Relaxed structures from a DFT study of Ir(MeCp)(chd) adsorbed on Ir(111) precovered with 5.6 CO per nm²

They can include metastable forms and reference structures, such as a clean host or a free molecule. Learned potentials proposed many of the starting structures, and made any amorphous part.

A slab (C21H15Ir151O9), relaxed in rev-vdW-DF2 with the first 100 atoms held:
196
Lattice="13.643 0 0 -6.8215 11.8152 0 0 0 32.5" pbc="T T F"
Ir 1.364 0.788 6
Ir 4.093 0.788 6
Ir 6.821 0.788 6
Ir 9.55 0.788 6
Ir 12.279 0.788 6
Ir 0 3.151 6
Ir 2.729 3.151 6
Ir 5.457 3.151 6
Ir 8.186 3.151 6
Ir 10.914 3.151 6
Ir -1.364 5.514 6
Ir 1.364 5.514 6
Ir 4.093 5.514 6
Ir 6.822 5.514 6
Ir 9.55 5.514 6
Ir -2.729 7.877 6
Ir 0 7.877 6
Ir 2.729 7.877 6
Ir 5.457 7.877 6
Ir 8.186 7.877 6
Ir -4.093 10.24 6
Ir -1.364 10.24 6
Ir 1.364 10.24 6
Ir 4.093 10.24 6
Ir 6.822 10.24 6
Ir 0 0 8.228
Ir 2.729 0 8.228
Ir 5.457 0 8.228
Ir 8.186 0 8.228
Ir 10.914 0 8.228
Ir -1.364 2.363 8.228
Ir 1.364 2.363 8.228
Ir 4.093 2.363 8.228
Ir 6.822 2.363 8.228
Ir 9.55 2.363 8.228
Ir -2.729 4.726 8.228
Ir 0 4.726 8.228
Ir 2.729 4.726 8.228
Ir 5.457 4.726 8.228
Ir 8.186 4.726 8.228
Ir -4.093 7.089 8.228
Ir -1.364 7.089 8.228
Ir 1.364 7.089 8.228
Ir 4.093 7.089 8.228
Ir 6.821 7.089 8.228
Ir -5.457 9.452 8.228
Ir -2.729 9.452 8.228
Ir 0 9.452 8.228
Ir 2.729 9.452 8.228
Ir 5.457 9.452 8.228
Ir 0 1.575 10.456
Ir 2.729 1.575 10.456
Ir 5.457 1.575 10.456
Ir 8.186 1.575 10.456
Ir 10.914 1.575 10.456
Ir -1.364 3.938 10.456
Ir 1.364 3.938 10.456
Ir 4.093 3.938 10.456
Ir 6.822 3.938 10.456
Ir 9.55 3.938 10.456
Ir -2.729 6.301 10.456
Ir 0 6.301 10.456
Ir 2.729 6.301 10.456
Ir 5.457 6.301 10.456
Ir 8.186 6.301 10.456
Ir -4.093 8.665 10.456
Ir -1.364 8.665 10.456
Ir 1.364 8.665 10.456
Ir 4.093 8.665 10.456
Ir 6.821 8.665 10.456
Ir -5.457 11.027 10.456
Ir -2.729 11.027 10.456
Ir 0 11.027 10.456
Ir 2.729 11.027 10.456
Ir 5.457 11.027 10.456
Ir 1.364 0.788 12.684
Ir 4.093 0.788 12.684
Ir 6.821 0.788 12.684
Ir 9.55 0.788 12.684
Ir 12.279 0.788 12.684
Ir 0 3.151 12.684
Ir 2.729 3.151 12.684
Ir 5.457 3.151 12.684
Ir 8.186 3.151 12.684
Ir 10.914 3.151 12.684
Ir -1.364 5.514 12.684
Ir 1.364 5.514 12.684
Ir 4.093 5.514 12.684
Ir 6.822 5.514 12.684
Ir 9.55 5.514 12.684
Ir -2.729 7.877 12.684
Ir 0 7.877 12.684
Ir 2.729 7.877 12.684
Ir 5.457 7.877 12.684
Ir 8.186 7.877 12.684
Ir -4.093 10.24 12.684
Ir -1.364 10.24 12.684
Ir 1.364 10.24 12.684
Ir 4.093 10.24 12.684
Ir 6.822 10.24 12.684
Ir 0.001 0.017 14.901
Ir 2.725 0.01 14.901
Ir 10.914 0.02 14.91
Ir 4.08 2.36 14.895
Ir 6.822 2.372 14.892
Ir 9.556 2.361 14.896
Ir 12.277 2.352 14.927
Ir -2.724 4.729 14.9
Ir 0.003 4.714 14.906
Ir 2.718 4.715 14.903
Ir 5.473 4.711 14.913
Ir 8.177 4.722 14.904
Ir -4.076 7.095 14.929
Ir -1.379 7.085 14.908
Ir 1.358 7.093 14.895
Ir 4.088 7.085 14.884
Ir 6.832 7.086 14.888
Ir -2.735 9.442 14.904
Ir 2.704 9.448 14.902
Ir -5.445 9.453 14.898
Ir 0.005 9.457 14.928
Ir 5.458 9.462 14.892
Ir -1.363 11.809 14.899
Ir 1.354 11.801 14.902
Ir 1.373 2.365 14.96
Ir 5.466 1.585 17.043
Ir 8.176 1.576 17.042
Ir 9.546 3.94 17.05
Ir 2.76 6.311 17.048
Ir -2.727 11.021 17.049
Ir -1.38 3.95 17.056
Ir 4.107 3.958 17.06
Ir -0.008 6.308 17.05
Ir 5.458 6.32 17.07
Ir 8.159 6.304 17.067
Ir -1.367 8.663 17.066
Ir 4.117 8.663 17.057
Ir 6.794 8.663 17.064
Ir -5.472 11.012 17.055
Ir 2.736 11.015 17.061
Ir 5.45 10.994 17.061
Ir -0.019 1.549 17.27
Ir 2.774 1.559 17.3
Ir 10.869 1.567 17.309
Ir 6.821 3.946 17.315
Ir 1.373 3.994 17.294
Ir -2.721 6.283 17.307
Ir 1.379 8.641 17.307
Ir -4.11 8.689 17.302
Ir -0.008 11.049 17.304
C -0.022 1.507 19.111
C 3.051 1.463 19.121
C 10.593 1.574 19.133
C 6.932 3.767 19.143
C 1.34 4.252 19.12
C -2.666 6.115 19.141
C 1.436 8.44 19.134
C -4.156 8.843 19.132
C -0.081 11.195 19.139
H 4.992 6.794 19.359
H 3.879 9.831 19.827
H 7.44 6.965 19.918
H 6.483 10.525 19.868
O 3.225 1.41 20.266
O -0.016 1.5 20.27
O 10.404 1.576 20.276
O 7.016 3.621 20.289
O 1.309 4.413 20.268
O -2.643 6.008 20.294
O 1.474 8.306 20.286
O -4.182 8.934 20.289
O -0.126 11.288 20.293
C 5.299 6.581 20.402
H 4.498 4.595 20.659
C 6.697 6.742 20.689
C 4.484 9.96 20.723
C 5.862 10.349 20.746
H 3.379 5.906 21.046
C 4.429 5.589 21.14
Ir 5.6 8.306 21.649
H -5.214 10.61 21.882
C 7.019 6.765 22.087
C 4.035 9.809 22.079
C 6.297 10.428 22.111
H 8.022 7.014 22.436
H 3.03 9.549 22.397
C 4.847 5.521 22.624
C -6.008 10.879 22.591
H 0.821 0.161 22.695
H 5.279 4.533 22.862
C 5.878 6.594 22.946
C 5.171 10.059 22.927
H 3.969 5.648 23.275
H -5.766 10.443 23.57
H 6.038 6.788 24.01
H 5.173 10.021 24.014

A slab (C21H15Ir151O9), relaxed in rev-vdW-DF2 with the first 100 atoms held:
196
Lattice="13.643 0 0 -6.8215 11.8152 0 0 0 32.5" pbc="T T F"
Ir 1.364 0.788 6
Ir 4.093 0.788 6
Ir 6.821 0.788 6
Ir 9.55 0.788 6
Ir 12.279 0.788 6
Ir 0 3.151 6
Ir 2.729 3.151 6
Ir 5.457 3.151 6
Ir 8.186 3.151 6
Ir 10.914 3.151 6
Ir -1.364 5.514 6
Ir 1.364 5.514 6
Ir 4.093 5.514 6
Ir 6.822 5.514 6
Ir 9.55 5.514 6
Ir -2.729 7.877 6
Ir 0 7.877 6
Ir 2.729 7.877 6
Ir 5.457 7.877 6
Ir 8.186 7.877 6
Ir -4.093 10.24 6
Ir -1.364 10.24 6
Ir 1.364 10.24 6
Ir 4.093 10.24 6
Ir 6.822 10.24 6
Ir 0 0 8.228
Ir 2.729 0 8.228
Ir 5.457 0 8.228
Ir 8.186 0 8.228
Ir 10.914 0 8.228
Ir -1.364 2.363 8.228
Ir 1.364 2.363 8.228
Ir 4.093 2.363 8.228
Ir 6.822 2.363 8.228
Ir 9.55 2.363 8.228
Ir -2.729 4.726 8.228
Ir 0 4.726 8.228
Ir 2.729 4.726 8.228
Ir 5.457 4.726 8.228
Ir 8.186 4.726 8.228
Ir -4.093 7.089 8.228
Ir -1.364 7.089 8.228
Ir 1.364 7.089 8.228
Ir 4.093 7.089 8.228
Ir 6.821 7.089 8.228
Ir -5.457 9.452 8.228
Ir -2.729 9.452 8.228
Ir 0 9.452 8.228
Ir 2.729 9.452 8.228
Ir 5.457 9.452 8.228
Ir 0 1.575 10.456
Ir 2.729 1.575 10.456
Ir 5.457 1.575 10.456
Ir 8.186 1.575 10.456
Ir 10.914 1.575 10.456
Ir -1.364 3.938 10.456
Ir 1.364 3.938 10.456
Ir 4.093 3.938 10.456
Ir 6.822 3.938 10.456
Ir 9.55 3.938 10.456
Ir -2.729 6.301 10.456
Ir 0 6.301 10.456
Ir 2.729 6.301 10.456
Ir 5.457 6.301 10.456
Ir 8.186 6.301 10.456
Ir -4.093 8.665 10.456
Ir -1.364 8.665 10.456
Ir 1.364 8.665 10.456
Ir 4.093 8.665 10.456
Ir 6.821 8.665 10.456
Ir -5.457 11.027 10.456
Ir -2.729 11.027 10.456
Ir 0 11.027 10.456
Ir 2.729 11.027 10.456
Ir 5.457 11.027 10.456
Ir 1.364 0.788 12.684
Ir 4.093 0.788 12.684
Ir 6.821 0.788 12.684
Ir 9.55 0.788 12.684
Ir 12.279 0.788 12.684
Ir 0 3.151 12.684
Ir 2.729 3.151 12.684
Ir 5.457 3.151 12.684
Ir 8.186 3.151 12.684
Ir 10.914 3.151 12.684
Ir -1.364 5.514 12.684
Ir 1.364 5.514 12.684
Ir 4.093 5.514 12.684
Ir 6.822 5.514 12.684
Ir 9.55 5.514 12.684
Ir -2.729 7.877 12.684
Ir 0 7.877 12.684
Ir 2.729 7.877 12.684
Ir 5.457 7.877 12.684
Ir 8.186 7.877 12.684
Ir -4.093 10.24 12.684
Ir -1.364 10.24 12.684
Ir 1.364 10.24 12.684
Ir 4.093 10.24 12.684
Ir 6.822 10.24 12.684
Ir 0.002 0.017 14.902
Ir 2.725 0.01 14.901
Ir 10.914 0.02 14.91
Ir 4.08 2.36 14.895
Ir 6.822 2.372 14.892
Ir 9.556 2.361 14.896
Ir 12.277 2.352 14.927
Ir -2.724 4.73 14.9
Ir 0.004 4.714 14.906
Ir 2.719 4.715 14.902
Ir 5.473 4.711 14.911
Ir 8.177 4.723 14.904
Ir -4.076 7.095 14.93
Ir -1.379 7.085 14.908
Ir 1.358 7.093 14.896
Ir 4.089 7.085 14.883
Ir 6.833 7.086 14.887
Ir -2.734 9.442 14.904
Ir 2.705 9.448 14.902
Ir -5.445 9.454 14.899
Ir 0.005 9.457 14.929
Ir 5.458 9.462 14.892
Ir -1.362 11.809 14.9
Ir 1.354 11.801 14.902
Ir 1.373 2.366 14.96
Ir 5.466 1.585 17.043
Ir 8.176 1.577 17.043
Ir 2.763 6.312 17.049
Ir -2.727 11.021 17.049
Ir 9.546 3.94 17.05
Ir -1.38 3.951 17.056
Ir 4.108 3.959 17.059
Ir -0.008 6.309 17.051
Ir 5.458 6.32 17.067
Ir 8.159 6.304 17.067
Ir -1.366 8.663 17.067
Ir 4.119 8.661 17.058
Ir 6.793 8.662 17.064
Ir -5.471 11.013 17.056
Ir 2.737 11.015 17.061
Ir 5.451 10.995 17.061
Ir -0.019 1.551 17.27
Ir 2.775 1.559 17.3
Ir 10.869 1.567 17.309
Ir 6.821 3.947 17.315
Ir 1.375 3.996 17.294
Ir -2.721 6.283 17.308
Ir 1.38 8.642 17.308
Ir -4.11 8.69 17.302
Ir -0.007 11.049 17.304
C -0.024 1.534 19.111
C 3.05 1.463 19.121
C 10.592 1.572 19.133
C 6.916 3.782 19.145
C 1.371 4.268 19.119
C -2.666 6.115 19.141
C 1.456 8.449 19.135
C -4.154 8.842 19.132
C -0.08 11.194 19.139
H 4.913 6.772 19.485
H 3.946 9.863 19.811
H 6.556 10.54 19.85
H 7.385 6.985 19.89
O 3.222 1.408 20.266
O -0.02 1.547 20.27
O 10.403 1.571 20.275
O 6.988 3.648 20.294
O 1.365 4.44 20.265
O -2.643 6.007 20.294
O 1.509 8.323 20.287
O -4.181 8.933 20.289
O -0.123 11.284 20.293
C 5.28 6.607 20.512
C 6.691 6.784 20.713
C 4.546 10.013 20.707
C 5.928 10.392 20.728
H 4.526 4.628 20.905
C 4.467 5.641 21.345
H 3.408 5.937 21.296
Ir 5.649 8.379 21.681
H -5.155 10.675 21.866
C 7.099 6.858 22.086
C 4.09 9.902 22.065
C 6.355 10.506 22.094
H 8.122 7.125 22.36
H 3.081 9.656 22.384
C -5.949 10.959 22.569
H 0.885 0.242 22.656
C 4.966 5.641 22.806
C 5.223 10.165 22.912
C 6.018 6.718 23.023
H 5.406 4.661 23.068
H 4.128 5.805 23.498
H -5.71 10.538 23.555
H 5.217 10.155 24
H 6.247 6.95 24.067

A slab (C21H15Ir151O9), relaxed in rev-vdW-DF2 with the first 100 atoms held:
196
Lattice="13.643 0 0 -6.8215 11.8152 0 0 0 32.5" pbc="T T F"
Ir 1.364 0.788 6
Ir 4.093 0.788 6
Ir 6.821 0.788 6
Ir 9.55 0.788 6
Ir 12.279 0.788 6
Ir 0 3.151 6
Ir 2.729 3.151 6
Ir 5.457 3.151 6
Ir 8.186 3.151 6
Ir 10.914 3.151 6
Ir -1.364 5.514 6
Ir 1.364 5.514 6
Ir 4.093 5.514 6
Ir 6.822 5.514 6
Ir 9.55 5.514 6
Ir -2.729 7.877 6
Ir 0 7.877 6
Ir 2.729 7.877 6
Ir 5.457 7.877 6
Ir 8.186 7.877 6
Ir -4.093 10.24 6
Ir -1.364 10.24 6
Ir 1.364 10.24 6
Ir 4.093 10.24 6
Ir 6.822 10.24 6
Ir 0 0 8.228
Ir 2.729 0 8.228
Ir 5.457 0 8.228
Ir 8.186 0 8.228
Ir 10.914 0 8.228
Ir -1.364 2.363 8.228
Ir 1.364 2.363 8.228
Ir 4.093 2.363 8.228
Ir 6.822 2.363 8.228
Ir 9.55 2.363 8.228
Ir -2.729 4.726 8.228
Ir 0 4.726 8.228
Ir 2.729 4.726 8.228
Ir 5.457 4.726 8.228
Ir 8.186 4.726 8.228
Ir -4.093 7.089 8.228
Ir -1.364 7.089 8.228
Ir 1.364 7.089 8.228
Ir 4.093 7.089 8.228
Ir 6.821 7.089 8.228
Ir -5.457 9.452 8.228
Ir -2.729 9.452 8.228
Ir 0 9.452 8.228
Ir 2.729 9.452 8.228
Ir 5.457 9.452 8.228
Ir 0 1.575 10.456
Ir 2.729 1.575 10.456
Ir 5.457 1.575 10.456
Ir 8.186 1.575 10.456
Ir 10.914 1.575 10.456
Ir -1.364 3.938 10.456
Ir 1.364 3.938 10.456
Ir 4.093 3.938 10.456
Ir 6.822 3.938 10.456
Ir 9.55 3.938 10.456
Ir -2.729 6.301 10.456
Ir 0 6.301 10.456
Ir 2.729 6.301 10.456
Ir 5.457 6.301 10.456
Ir 8.186 6.301 10.456
Ir -4.093 8.665 10.456
Ir -1.364 8.665 10.456
Ir 1.364 8.665 10.456
Ir 4.093 8.665 10.456
Ir 6.821 8.665 10.456
Ir -5.457 11.027 10.456
Ir -2.729 11.027 10.456
Ir 0 11.027 10.456
Ir 2.729 11.027 10.456
Ir 5.457 11.027 10.456
Ir 1.364 0.788 12.684
Ir 4.093 0.788 12.684
Ir 6.821 0.788 12.684
Ir 9.55 0.788 12.684
Ir 12.279 0.788 12.684
Ir 0 3.151 12.684
Ir 2.729 3.151 12.684
Ir 5.457 3.151 12.684
Ir 8.186 3.151 12.684
Ir 10.914 3.151 12.684
Ir -1.364 5.514 12.684
Ir 1.364 5.514 12.684
Ir 4.093 5.514 12.684
Ir 6.822 5.514 12.684
Ir 9.55 5.514 12.684
Ir -2.729 7.877 12.684
Ir 0 7.877 12.684
Ir 2.729 7.877 12.684
Ir 5.457 7.877 12.684
Ir 8.186 7.877 12.684
Ir -4.093 10.24 12.684
Ir -1.364 10.24 12.684
Ir 1.364 10.24 12.684
Ir 4.093 10.24 12.684
Ir 6.822 10.24 12.684
Ir 0.006 0.007 14.885
Ir 2.737 0 14.898
Ir 10.909 0.017 14.902
Ir 1.378 2.369 14.929
Ir 4.078 2.355 14.902
Ir 6.821 2.37 14.898
Ir 9.56 2.357 14.897
Ir 12.271 2.358 14.903
Ir -2.728 4.734 14.896
Ir 0.002 4.729 14.905
Ir 2.714 4.712 14.907
Ir 5.469 4.71 14.914
Ir 8.175 4.722 14.904
Ir -4.071 7.099 14.936
Ir -1.379 7.094 14.931
Ir 1.353 7.098 14.901
Ir 4.085 7.084 14.886
Ir 6.833 7.084 14.885
Ir -5.442 9.448 14.892
Ir -2.724 9.438 14.926
Ir 2.709 9.45 14.896
Ir 5.456 9.456 14.884
Ir -1.358 11.802 14.908
Ir 1.357 11.803 14.899
Ir 0.007 9.457 14.957
Ir 8.197 1.588 17.046
Ir -1.367 3.928 17.049
Ir 9.544 3.924 17.045
Ir -0.014 1.548 17.063
Ir 5.452 1.586 17.051
Ir 4.1 3.951 17.064
Ir 0.009 6.285 17.057
Ir 2.752 6.295 17.052
Ir 5.454 6.316 17.066
Ir 8.149 6.301 17.064
Ir 4.125 8.67 17.051
Ir 6.786 8.666 17.056
Ir -5.489 11.035 17.053
Ir -2.735 11.044 17.055
Ir 2.755 11.03 17.058
Ir 5.465 11.019 17.057
Ir 2.736 1.556 17.308
Ir 10.92 1.571 17.317
Ir 6.813 3.944 17.322
Ir 1.358 3.962 17.302
Ir -2.746 6.25 17.305
Ir 1.422 8.643 17.296
Ir -4.147 8.688 17.293
Ir -1.369 8.663 17.26
Ir 0.014 11.088 17.301
C 2.812 1.386 19.139
C 1.249 4.098 19.136
C -2.833 5.97 19.126
C 1.684 8.507 19.115
C -1.333 8.658 19.105
C -4.335 8.847 19.116
C 0.106 11.364 19.123
C 10.901 1.618 19.157
C 6.872 3.813 19.156
H 4.865 6.97 19.432
H 4.103 10.147 19.8
H 7.338 7.023 19.892
H 6.733 10.725 19.968
O 2.852 1.27 20.292
O 10.887 1.656 20.314
O 6.912 3.707 20.309
O 1.178 4.186 20.289
O -2.911 5.793 20.268
O 1.851 8.424 20.26
O -1.309 8.654 20.262
O -4.444 8.944 20.267
O 0.18 11.541 20.266
C 5.2 6.765 20.462
C 6.614 6.857 20.694
C 4.674 10.227 20.724
H 4.388 4.804 20.804
C 6.068 10.546 20.813
H 3.278 6.132 21.159
C 4.328 5.814 21.252
Ir 5.65 8.496 21.671
C 6.994 6.88 22.077
C 4.158 10.08 22.057
H -5.05 10.63 22.069
C 6.446 10.571 22.197
H 3.127 9.868 22.325
H 8.023 7.077 22.381
C 4.765 5.793 22.732
C -5.858 10.934 22.747
H 1.033 0.211 22.877
H 5.12 4.787 23.02
C 5.882 6.794 22.985
C 5.267 10.25 22.956
H 3.914 6.026 23.388
H -5.689 10.467 23.727
H 6.099 6.998 24.038
H 5.218 10.191 24.041

A slab (C21H15Ir151O9), relaxed in rev-vdW-DF2 with the first 100 atoms held:
196
Lattice="13.643 0 0 -6.8215 11.8152 0 0 0 32.5" pbc="T T F"
Ir 1.364 0.788 6
Ir 4.093 0.788 6
Ir 6.821 0.788 6
Ir 9.55 0.788 6
Ir 12.279 0.788 6
Ir 0 3.151 6
Ir 2.729 3.151 6
Ir 5.457 3.151 6
Ir 8.186 3.151 6
Ir 10.914 3.151 6
Ir -1.364 5.514 6
Ir 1.364 5.514 6
Ir 4.093 5.514 6
Ir 6.822 5.514 6
Ir 9.55 5.514 6
Ir -2.729 7.877 6
Ir 0 7.877 6
Ir 2.729 7.877 6
Ir 5.457 7.877 6
Ir 8.186 7.877 6
Ir -4.093 10.24 6
Ir -1.364 10.24 6
Ir 1.364 10.24 6
Ir 4.093 10.24 6
Ir 6.822 10.24 6
Ir 0 0 8.228
Ir 2.729 0 8.228
Ir 5.457 0 8.228
Ir 8.186 0 8.228
Ir 10.914 0 8.228
Ir -1.364 2.363 8.228
Ir 1.364 2.363 8.228
Ir 4.093 2.363 8.228
Ir 6.822 2.363 8.228
Ir 9.55 2.363 8.228
Ir -2.729 4.726 8.228
Ir 0 4.726 8.228
Ir 2.729 4.726 8.228
Ir 5.457 4.726 8.228
Ir 8.186 4.726 8.228
Ir -4.093 7.089 8.228
Ir -1.364 7.089 8.228
Ir 1.364 7.089 8.228
Ir 4.093 7.089 8.228
Ir 6.821 7.089 8.228
Ir -5.457 9.452 8.228
Ir -2.729 9.452 8.228
Ir 0 9.452 8.228
Ir 2.729 9.452 8.228
Ir 5.457 9.452 8.228
Ir 0 1.575 10.456
Ir 2.729 1.575 10.456
Ir 5.457 1.575 10.456
Ir 8.186 1.575 10.456
Ir 10.914 1.575 10.456
Ir -1.364 3.938 10.456
Ir 1.364 3.938 10.456
Ir 4.093 3.938 10.456
Ir 6.822 3.938 10.456
Ir 9.55 3.938 10.456
Ir -2.729 6.301 10.456
Ir 0 6.301 10.456
Ir 2.729 6.301 10.456
Ir 5.457 6.301 10.456
Ir 8.186 6.301 10.456
Ir -4.093 8.665 10.456
Ir -1.364 8.665 10.456
Ir 1.364 8.665 10.456
Ir 4.093 8.665 10.456
Ir 6.821 8.665 10.456
Ir -5.457 11.027 10.456
Ir -2.729 11.027 10.456
Ir 0 11.027 10.456
Ir 2.729 11.027 10.456
Ir 5.457 11.027 10.456
Ir 1.364 0.788 12.684
Ir 4.093 0.788 12.684
Ir 6.821 0.788 12.684
Ir 9.55 0.788 12.684
Ir 12.279 0.788 12.684
Ir 0 3.151 12.684
Ir 2.729 3.151 12.684
Ir 5.457 3.151 12.684
Ir 8.186 3.151 12.684
Ir 10.914 3.151 12.684
Ir -1.364 5.514 12.684
Ir 1.364 5.514 12.684
Ir 4.093 5.514 12.684
Ir 6.822 5.514 12.684
Ir 9.55 5.514 12.684
Ir -2.729 7.877 12.684
Ir 0 7.877 12.684
Ir 2.729 7.877 12.684
Ir 5.457 7.877 12.684
Ir 8.186 7.877 12.684
Ir -4.093 10.24 12.684
Ir -1.364 10.24 12.684
Ir 1.364 10.24 12.684
Ir 4.093 10.24 12.684
Ir 6.822 10.24 12.684
Ir 0.006 0.007 14.885
Ir 2.737 0 14.898
Ir 10.909 0.017 14.903
Ir 1.378 2.369 14.929
Ir 4.078 2.355 14.902
Ir 6.821 2.37 14.898
Ir 9.56 2.357 14.897
Ir 12.271 2.358 14.903
Ir -2.728 4.734 14.896
Ir 0.002 4.729 14.905
Ir 2.714 4.712 14.907
Ir 5.469 4.71 14.913
Ir 8.175 4.722 14.904
Ir -4.071 7.099 14.936
Ir -1.379 7.094 14.931
Ir 1.353 7.098 14.901
Ir 4.085 7.084 14.885
Ir 6.833 7.084 14.885
Ir -5.442 9.448 14.892
Ir -2.725 9.438 14.926
Ir 2.709 9.45 14.896
Ir 5.456 9.456 14.884
Ir -1.358 11.801 14.908
Ir 1.357 11.803 14.899
Ir 0.007 9.457 14.957
Ir 8.196 1.588 17.047
Ir -1.367 3.928 17.049
Ir 9.544 3.924 17.045
Ir -0.014 1.548 17.063
Ir 5.452 1.586 17.051
Ir 4.1 3.951 17.064
Ir 0.009 6.285 17.057
Ir 2.752 6.296 17.053
Ir 5.454 6.316 17.064
Ir 8.148 6.301 17.064
Ir 4.126 8.67 17.052
Ir 6.786 8.666 17.056
Ir -5.489 11.035 17.053
Ir -2.736 11.044 17.055
Ir 2.755 11.03 17.058
Ir 5.465 11.019 17.057
Ir 2.736 1.556 17.308
Ir 10.92 1.571 17.317
Ir 6.813 3.944 17.323
Ir 1.358 3.962 17.302
Ir -2.746 6.25 17.305
Ir 1.422 8.643 17.296
Ir -4.147 8.688 17.293
Ir -1.369 8.663 17.26
Ir 0.013 11.088 17.301
C 2.814 1.387 19.139
C 1.25 4.098 19.136
C -2.832 5.968 19.126
C 1.686 8.51 19.115
C -1.334 8.658 19.105
C -4.34 8.838 19.116
C 0.106 11.364 19.123
C 10.902 1.62 19.157
C 6.864 3.818 19.157
H 4.819 6.979 19.462
H 4.095 10.162 19.821
H 7.298 7.031 19.88
H 6.73 10.722 19.97
O 2.855 1.272 20.292
O 10.889 1.66 20.314
O 6.898 3.716 20.31
O 1.179 4.185 20.289
O -2.908 5.79 20.268
O 1.854 8.431 20.26
O -1.311 8.655 20.262
O -4.453 8.93 20.267
O 0.18 11.541 20.266
C 5.17 6.776 20.486
C 6.588 6.866 20.695
C 4.673 10.242 20.741
H 4.368 4.815 20.846
C 6.07 10.551 20.82
H 3.26 6.141 21.215
C 4.311 5.826 21.292
Ir 5.644 8.508 21.687
C 6.991 6.889 22.071
C 4.164 10.102 22.078
H -5.04 10.626 22.06
C 6.456 10.579 22.202
H 8.026 7.084 22.357
H 3.134 9.898 22.354
C -5.842 10.935 22.742
C 4.771 5.809 22.766
H 1.056 0.212 22.869
C 5.895 6.806 22.999
C 5.28 10.267 22.97
H 5.125 4.803 23.054
H 3.93 6.048 23.433
H -5.67 10.47 23.722
H 6.132 7.01 24.048
H 5.239 10.211 24.055
